Relaxed structures: FrRhF6

In FrRhF6, every Rh atom was replaced by Co or Ir. Each began in the structure of FrRhF6, and the atoms and the lattice relaxed within its symmetry.

FrRhF6 (R-3), spin-polarized, relaxed in BEEF-vdW (VASP):
{"group": "R-3", "cell": {"a": 8.116, "c": 8.392}, "sites": [["F", "18f", 0.0434, 0.8345, 0.6323], ["Fr", "3a", 0, 0, 0], ["Rh", "3b", 0, 0, 0.5]]}

FrRhF6 (R-3), spin-polarized, relaxed in r2SCAN+rVV10 (our DFT code):
{"group": "R-3", "cell": {"a": 7.756, "c": 7.919}, "sites": [["F", "18f", 0.036, 0.8229, 0.635], ["Fr", "3a", 0, 0, 0], ["Rh", "3b", 0, 0, 0.5]]}

FrCoF6 (R-3), spin-polarized, relaxed in PBEsol (our DFT code) (doubtful: two programs disagree under PBEsol):
{"group": "R-3", "cell": {"a": 7.773, "c": 7.859}, "sites": [["Co", "3b", 0, 0, 0.5], ["F", "18f", 0.0558, 0.8507, 0.6299], ["Fr", "3a", 0, 0, 0]]}

FrCoF6 (R-3), spin-polarized, relaxed in r2SCAN+rVV10 (our DFT code):
{"group": "R-3", "cell": {"a": 7.549, "c": 7.795}, "sites": [["Co", "3b", 0, 0, 0.5], ["F", "18f", 0.0346, 0.8309, 0.6299], ["Fr", "3a", 0, 0, 0]]}

FrCoF6 (R-3), spin-polarized, relaxed in HSE06 (our DFT code):
{"group": "R-3", "cell": {"a": 8.046, "c": 8.17}, "sites": [["Co", "3b", 0, 0, 0.5], ["F", "18f", 0.081, 0.8785, 0.6231], ["Fr", "3a", 0, 0, 0]]}

FrIrF6 (R-3), spin-polarized, relaxed in PBEsol (our DFT code) (doubtful: two programs disagree under PBEsol):
{"group": "R-3", "cell": {"a": 8.038, "c": 8.12}, "sites": [["F", "18f", 0.0592, 0.846, 0.6367], ["Fr", "3a", 0, 0, 0], ["Ir", "3b", 0, 0, 0.5]]}

FrIrF6 (R-3), spin-polarized, relaxed in BEEF-vdW (VASP):
{"group": "R-3", "cell": {"a": 8.161, "c": 8.414}, "sites": [["F", "18f", 0.0446, 0.8341, 0.6334], ["Fr", "3a", 0, 0, 0], ["Ir", "3b", 0, 0, 0.5]]}

FrIrF6 (R-3), spin-polarized, relaxed in r2SCAN+rVV10 (our DFT code):
{"group": "R-3", "cell": {"a": 7.811, "c": 7.909}, "sites": [["F", "18f", 0.0371, 0.8217, 0.6353], ["Fr", "3a", 0, 0, 0], ["Ir", "3b", 0, 0, 0.5]]}

FrIrF6 (R-3), spin-polarized, relaxed in HSE06 (our DFT code):
{"group": "R-3", "cell": {"a": 8.277, "c": 8.342}, "sites": [["F", "18f", 0.0861, 0.8727, 0.629], ["Fr", "3a", 0, 0, 0], ["Ir", "3b", 0, 0, 0.5]]}

FrCoF6 (R-3), held on the lattice of FrRhF6, spin-polarized, relaxed in r2SCAN (our DFT code) (doubtful: two programs disagree under PBEsol):
{"group": "R-3", "cell": {"a": 7.911, "c": 8.08}, "sites": [["Co", "3b", 0, 0, 0.5], ["F", "18f", 0.0617, 0.8587, 0.6258], ["Fr", "3a", 0, 0, 0]]}

FrCoF6 (R-3), held on the lattice of FrRhF6, spin-polarized, relaxed in PBEsol (our DFT code) (doubtful: two programs disagree under PBEsol):
{"group": "R-3", "cell": {"a": 7.981, "c": 8.051}, "sites": [["Co", "3b", 0, 0, 0.5], ["F", "18f", 0.064, 0.8619, 0.627], ["Fr", "3a", 0, 0, 0]]}

FrCoF6 (R-3), held on the lattice of FrRhF6, spin-polarized, relaxed in r2SCAN+rVV10 (our DFT code):
{"group": "R-3", "cell": {"a": 7.756, "c": 7.911}, "sites": [["Co", "3b", 0, 0, 0.5], ["F", "18f", 0.0396, 0.8386, 0.6274], ["Fr", "3a", 0, 0, 0]]}
